Relaxed structures: Fd-3m C(100) on P63mc ZnO(10-10)

8 cells of C(100) on 3 of ZnO(10-10), with [011] along [0001]; the film is strained by +3.4% and −3.7% in the plane and +0.1% along its normal. The learned potential PET-MAD placed the film on the substrate, for up to three pairs of terminations. DFT then relaxed up to 6 Å on each side of the interface, with the rest of the substrate held and the rest of the film rigid, and the same atoms of each slab alone.

The interface (C128H16O48Zn48), relaxed in r2SCAN+rVV10:
240
Lattice="0 5.2019 0 -9.6961 0 0 0 0 50.4" pbc="T T F"
O -8.083 3.217 7.032
O -4.851 3.217 7.032
O -1.619 3.217 7.032
Zn -8.087 5.027 7.356
Zn -4.855 5.027 7.356
Zn -1.623 5.027 7.356
Zn -6.467 2.608 7.834
Zn -3.235 2.608 7.834
Zn -0.003 2.608 7.834
O -6.471 0.644 7.96
O -3.239 0.644 7.96
O -0.007 0.644 7.96
O -6.465 3.235 9.79
O -3.233 3.235 9.79
O -0.001 3.235 9.79
Zn -6.465 5.194 9.863
Zn -3.233 5.194 9.863
Zn -0.001 5.194 9.863
O -8.081 0.644 10.739
O -4.849 0.644 10.739
O -1.617 0.644 10.739
Zn -8.081 2.624 10.708
Zn -4.849 2.624 10.708
Zn -1.617 2.624 10.708
Zn -8.08 0.002 12.594
Zn -4.848 0.002 12.594
Zn -1.616 0.002 12.594
O -8.08 3.228 12.594
O -4.848 3.228 12.594
O -1.616 3.228 12.594
O -6.464 0.627 13.526
O -3.232 0.627 13.526
O 0 0.627 13.526
Zn -6.464 2.603 13.526
Zn -3.232 2.603 13.526
Zn 0 2.603 13.526
Zn -6.464 0.002 15.392
Zn -3.232 0.002 15.392
Zn 0 0.002 15.392
O -6.464 3.228 15.392
O -3.232 3.228 15.392
O 0 3.228 15.392
O -8.08 0.627 16.325
O -4.848 0.627 16.325
O -1.616 0.627 16.325
Zn -8.08 2.603 16.325
Zn -4.848 2.603 16.325
Zn -1.616 2.603 16.325
Zn -8.08 0.002 18.191
Zn -4.848 0.002 18.191
Zn -1.616 0.002 18.191
O -8.08 3.228 18.191
O -4.848 3.228 18.191
O -1.616 3.228 18.191
O -6.464 0.627 19.125
O -3.232 0.627 19.125
O 0 0.627 19.125
Zn -6.464 2.603 19.125
Zn -3.232 2.603 19.125
Zn 0 2.603 19.125
Zn -6.464 0.002 20.991
Zn -3.232 0.002 20.991
Zn 0 0.002 20.991
O -6.464 3.228 20.991
O -3.232 3.228 20.991
O 0 3.228 20.991
O -8.08 0.627 21.924
O -4.848 0.627 21.924
O -1.616 0.627 21.924
Zn -8.08 2.603 21.924
Zn -4.848 2.603 21.924
Zn -1.616 2.603 21.924
O -1.615 3.276 23.697
Zn -1.615 0.017 23.764
O -7.975 3.259 23.777
O -4.95 3.259 23.777
Zn -7.989 0.032 23.85
Zn -4.936 0.032 23.85
Zn -9.67 2.621 24.514
Zn -3.255 2.621 24.514
O -9.683 0.667 24.662
O -3.242 0.667 24.661
Zn -6.463 2.653 24.909
O -6.463 0.636 25.059
O -3.142 3.333 26.269
O -0.084 3.334 26.268
Zn -3.108 0.047 26.496
Zn -0.118 0.047 26.497
O -6.46 3.278 26.785
Zn -6.462 0.174 27.056
Zn -1.613 2.865 27.439
Zn -8.328 2.886 27.5
Zn -4.594 2.885 27.501
O -1.613 0.828 27.679
O -8.62 0.895 27.77
O -4.301 0.894 27.769
C -1.616 0.342 29.057
C -8.836 0.374 29.095
C -4.088 0.373 29.094
C -8.854 3.929 29.126
C -4.066 3.929 29.128
C -1.611 3.903 29.113
C -6.461 0.313 29.189
C -6.46 4.071 29.445
C -2.835 0.769 29.879
C -0.396 0.77 29.877
C -2.834 3.594 29.946
C -0.388 3.592 29.945
C -7.674 0.764 29.966
C -5.248 0.765 29.966
C -7.682 3.567 29.991
C -5.239 3.565 29.993
C -2.83 2.189 30.728
C -0.4 2.188 30.727
C -7.672 2.18 30.766
C -5.254 2.179 30.768
C -2.826 4.791 30.924
C -0.397 4.793 30.923
C -7.683 4.824 31.004
C -5.24 4.824 31.005
C -8.894 2.181 31.683
C -6.463 2.18 31.7
C -4.032 2.18 31.684
C -1.614 2.185 31.667
C -8.9 4.792 31.817
C -6.462 4.805 31.837
C -4.021 4.793 31.816
C -1.611 4.803 31.784
C -8.891 0.9 32.64
C -4.034 0.9 32.64
C -1.615 0.899 32.627
C -8.892 3.482 32.638
C -6.462 3.484 32.644
C -4.033 3.482 32.637
C -1.614 3.49 32.624
C -6.463 0.905 32.654
C -7.675 0.894 33.531
C -5.25 0.894 33.531
C -2.826 0.894 33.531
C -0.402 0.894 33.531
C -7.675 3.495 33.531
C -5.25 3.495 33.531
C -2.826 3.495 33.531
C -0.402 3.495 33.531
C -7.674 2.194 34.42
C -5.25 2.194 34.42
C -2.826 2.194 34.42
C -0.402 2.194 34.42
C -7.674 4.795 34.42
C -5.25 4.795 34.42
C -2.826 4.795 34.42
C -0.402 4.795 34.42
C -8.886 2.194 35.313
C -6.463 2.194 35.313
C -4.038 2.194 35.313
C -1.614 2.194 35.313
C -8.886 4.795 35.313
C -6.463 4.795 35.313
C -4.038 4.795 35.313
C -1.614 4.795 35.313
C -8.886 0.894 36.201
C -6.462 0.894 36.201
C -4.038 0.894 36.201
C -1.614 0.894 36.201
C -8.886 3.495 36.201
C -6.462 3.495 36.201
C -4.038 3.495 36.201
C -1.614 3.495 36.201
C -7.675 0.894 37.094
C -5.25 0.894 37.094
C -2.826 0.894 37.094
C -0.402 0.894 37.094
C -7.675 3.495 37.094
C -5.25 3.495 37.094
C -2.826 3.495 37.094
C -0.402 3.495 37.094
C -7.674 2.194 37.983
C -5.25 2.194 37.983
C -2.826 2.194 37.983
C -0.402 2.194 37.983
C -7.674 4.795 37.983
C -5.25 4.795 37.983
C -2.826 4.795 37.983
C -0.402 4.795 37.983
C -8.886 2.194 38.872
C -6.462 2.194 38.872
C -4.038 2.194 38.872
C -1.614 2.194 38.872
C -8.886 4.795 38.872
C -6.462 4.795 38.872
C -4.038 4.795 38.872
C -1.614 4.795 38.872
C -8.886 0.893 39.758
C -6.462 0.893 39.758
C -4.038 0.893 39.758
C -1.614 0.893 39.758
C -8.886 3.494 39.758
C -6.462 3.494 39.758
C -4.038 3.494 39.758
C -1.614 3.494 39.758
C -7.674 0.89 40.646
C -5.25 0.89 40.646
C -2.826 0.89 40.646
C -0.402 0.89 40.646
C -7.674 3.491 40.646
C -5.25 3.491 40.646
C -2.826 3.491 40.646
C -0.402 3.491 40.646
C -7.673 2.188 41.542
C -5.249 2.188 41.542
C -2.825 2.188 41.542
C -0.401 2.188 41.542
C -7.673 4.789 41.542
C -5.249 4.789 41.542
C -2.825 4.789 41.542
C -0.401 4.789 41.542
C -8.885 2.341 42.389
C -6.461 2.341 42.389
C -4.037 2.341 42.389
C -1.613 2.341 42.389
C -8.885 4.942 42.389
C -6.461 4.942 42.389
C -4.037 4.942 42.389
C -1.613 4.942 42.389
H -8.89 0.734 42.692
H -6.466 0.734 42.692
H -4.042 0.734 42.692
H -1.618 0.734 42.692
H -8.89 3.335 42.692
H -6.466 3.335 42.692
H -4.042 3.335 42.692
H -1.618 3.335 42.692
H -8.88 1.876 43.373
H -6.455 1.876 43.373
H -4.032 1.876 43.373
H -1.607 1.876 43.373
H -8.88 4.476 43.373
H -6.455 4.476 43.373
H -4.032 4.476 43.373
H -1.607 4.476 43.373

The strained slab of Fd-3m C(100) alone (C128H16), relaxed in r2SCAN+rVV10:
144
Lattice="0 5.2019 0 -9.6961 0 0 0 0 28" pbc="T T F"
C -8.88 0.257 6.913
C -6.459 0.257 6.914
C -4.031 0.26 6.913
C -1.609 0.258 6.913
C -8.878 4.076 6.914
C -6.456 4.077 6.913
C -4.033 4.079 6.911
C -1.61 4.078 6.914
C -7.669 0.756 7.601
C -5.245 0.754 7.598
C -2.82 0.757 7.601
C -0.396 0.756 7.598
C -7.667 3.578 7.601
C -5.244 3.58 7.598
C -2.823 3.58 7.599
C -0.397 3.581 7.598
C -7.669 2.167 8.391
C -5.247 2.167 8.389
C -2.824 2.169 8.39
C -0.399 2.168 8.39
C -7.671 4.768 8.679
C -5.245 4.768 8.678
C -2.82 4.769 8.678
C -0.399 4.769 8.678
C -8.882 2.167 9.339
C -6.458 2.167 9.341
C -4.036 2.169 9.341
C -1.611 2.168 9.34
C -8.883 4.769 9.515
C -6.458 4.768 9.513
C -4.033 4.769 9.513
C -1.609 4.768 9.515
C -8.883 0.881 10.32
C -6.459 0.88 10.32
C -4.035 0.881 10.319
C -1.61 0.881 10.319
C -8.882 3.454 10.32
C -6.459 3.454 10.319
C -4.034 3.455 10.32
C -1.61 3.455 10.32
C -7.67 0.867 11.213
C -5.247 0.867 11.213
C -2.822 0.867 11.213
C -0.398 0.867 11.213
C -7.67 3.468 11.213
C -5.247 3.468 11.213
C -2.822 3.468 11.213
C -0.398 3.468 11.213
C -7.67 2.168 12.101
C -5.246 2.168 12.101
C -2.822 2.168 12.101
C -0.398 2.168 12.101
C -7.67 4.769 12.101
C -5.246 4.769 12.101
C -2.822 4.769 12.101
C -0.398 4.769 12.101
C -8.883 2.168 12.994
C -6.458 2.168 12.994
C -4.035 2.168 12.994
C -1.61 2.168 12.994
C -8.883 4.769 12.994
C -6.458 4.769 12.994
C -4.035 4.769 12.994
C -1.61 4.769 12.994
C -8.882 0.867 13.883
C -6.458 0.867 13.883
C -4.034 0.867 13.883
C -1.61 0.867 13.883
C -8.882 3.468 13.883
C -6.458 3.468 13.883
C -4.034 3.468 13.883
C -1.61 3.468 13.883
C -7.67 0.867 14.775
C -5.247 0.867 14.775
C -2.822 0.867 14.775
C -0.398 0.867 14.775
C -7.67 3.468 14.775
C -5.247 3.468 14.775
C -2.822 3.468 14.775
C -0.398 3.468 14.775
C -7.67 2.168 15.664
C -5.246 2.168 15.664
C -2.822 2.168 15.664
C -0.398 2.168 15.664
C -7.67 4.769 15.664
C -5.246 4.769 15.664
C -2.822 4.769 15.664
C -0.398 4.769 15.664
C -8.882 2.167 16.553
C -6.458 2.167 16.553
C -4.034 2.167 16.553
C -1.61 2.167 16.553
C -8.882 4.768 16.553
C -6.458 4.768 16.553
C -4.034 4.768 16.553
C -1.61 4.768 16.553
C -8.882 0.867 17.439
C -6.458 0.867 17.439
C -4.034 0.867 17.439
C -1.61 0.867 17.439
C -8.882 3.467 17.439
C -6.458 3.467 17.439
C -4.034 3.467 17.439
C -1.61 3.467 17.439
C -7.67 0.864 18.327
C -5.246 0.864 18.327
C -2.822 0.864 18.327
C -0.398 0.864 18.327
C -7.67 3.465 18.327
C -5.246 3.465 18.327
C -2.822 3.465 18.327
C -0.398 3.465 18.327
C -7.669 2.161 19.223
C -5.245 2.161 19.223
C -2.821 2.161 19.223
C -0.397 2.161 19.223
C -7.669 4.762 19.223
C -5.245 4.762 19.223
C -2.821 4.762 19.223
C -0.397 4.762 19.223
C -8.881 2.314 20.07
C -6.457 2.314 20.07
C -4.033 2.314 20.07
C -1.609 2.314 20.07
C -8.881 4.915 20.07
C -6.457 4.915 20.07
C -4.033 4.915 20.07
C -1.609 4.915 20.07
H -8.886 0.708 20.374
H -6.462 0.708 20.374
H -4.038 0.708 20.374
H -1.614 0.708 20.374
H -8.886 3.308 20.374
H -6.462 3.308 20.374
H -4.038 3.308 20.374
H -1.614 3.308 20.374
H -8.876 1.849 21.054
H -6.452 1.849 21.054
H -4.027 1.849 21.054
H -1.603 1.849 21.054
H -8.876 4.45 21.054
H -6.452 4.45 21.054
H -4.027 4.45 21.054
H -1.603 4.45 21.054
